Relaxed crystal structures

Pb3(AsO4)2 (P21/c), relaxed in HSE06:
{"group": "P2_1/c", "cell": {"a": 7.558, "b": 6.351, "c": 9.5, "beta": 115}, "sites": [["Pb", "2a", 0, 0, 0], ["Pb", "4e", 0.3693, 0.0967, 0.784], ["As", "4e", 0.1975, 0.519, 0.9013], ["O", "4e", 0.0378, 0.0384, 0.7259], ["O", "4e", 0.2416, 0.1931, 0.5221], ["O", "4e", 0.2738, 0.7342, 0.0126], ["O", "4e", 0.3153, 0.0361, 0.2873]]}

Pb3(AsO4)2 (C2/c), relaxed in HSE06:
{"group": "C2/c", "cell": {"a": 11.837, "b": 8.972, "c": 9.504, "beta": 116.78}, "sites": [["Pb", "4e", 0, 0.0876, 0.25], ["Pb", "8f", 0.1504, 0.4562, 0.9446], ["As", "8f", 0.2195, 0.2094, 0.6928], ["O", "8f", 0.1213, 0.2858, 0.234], ["O", "8f", 0.1492, 0.3752, 0.63], ["O", "8f", 0.1693, 0.0812, 0.5455], ["O", "8f", 0.1846, 0.1553, 0.8393]]}

Pb3V2O8 (R-3m), relaxed in HSE06:
{"group": "R-3m", "cell": {"a": 5.723, "c": 20.111}, "sites": [["Pb", "3a", 0, 0, 0], ["Pb", "6c", 0, 0, 0.2027], ["V", "6c", 0, 0, 0.4043], ["O", "6c", 0, 0, 0.3209], ["O", "18h", 0.1626, 0.8374, 0.5677]]}

Sr3V2O8 (R-3m), relaxed in HSE06:
{"group": "R-3m", "cell": {"a": 5.637, "c": 20.017}, "sites": [["Sr", "3a", 0, 0, 0], ["Sr", "6c", 0, 0, 0.2017], ["V", "6c", 0, 0, 0.4059], ["O", "6c", 0, 0, 0.3222], ["O", "18h", 0.1645, 0.8355, 0.5658]]}

Ca3V2O8 (C2/m), relaxed in HSE06:
{"group": "C2/m", "cell": {"a": 9.978, "b": 5.517, "c": 6.767, "beta": 113.87}, "sites": [["Ca", "2a", 0, 0, 0], ["Ca", "4i", 0.1714, 0, 0.5826], ["V", "4i", 0.3907, 0, 0.2054], ["O", "4i", 0.2575, 0, 0.306], ["O", "4i", 0.3165, 0, 0.9372], ["O", "8j", -0.0077, 0.2422, 0.2898]]}
